Relaxed crystal structures

CaPtSi (F-43m), relaxed in r2SCAN:
{"group": "F-43m", "cell": {"a": 6.328}, "sites": [["Ca", "4b", 0.5, 0.5, 0.5], ["Pt", "4c", 0.25, 0.25, 0.25], ["Si", "4a", 0, 0, 0]]}

SrPtSi (F-43m), relaxed in r2SCAN:
{"group": "F-43m", "cell": {"a": 6.61}, "sites": [["Sr", "4b", 0.5, 0.5, 0.5], ["Pt", "4c", 0.25, 0.25, 0.25], ["Si", "4a", 0, 0, 0]]}

NaAgSi (F-43m), relaxed in r2SCAN:
{"group": "F-43m", "cell": {"a": 6.288}, "sites": [["Na", "4b", 0.5, 0.5, 0.5], ["Ag", "4c", 0.25, 0.25, 0.25], ["Si", "4a", 0, 0, 0]]}

YIrSi (F-43m), relaxed in r2SCAN:
{"group": "F-43m", "cell": {"a": 6.279}, "sites": [["Y", "4b", 0.5, 0.5, 0.5], ["Ir", "4c", 0.25, 0.25, 0.25], ["Si", "4a", 0, 0, 0]]}

HfOsSi (F-43m), relaxed in r2SCAN:
{"group": "F-43m", "cell": {"a": 6.048}, "sites": [["Hf", "4b", 0.5, 0.5, 0.5], ["Os", "4c", 0.25, 0.25, 0.25], ["Si", "4a", 0, 0, 0]]}
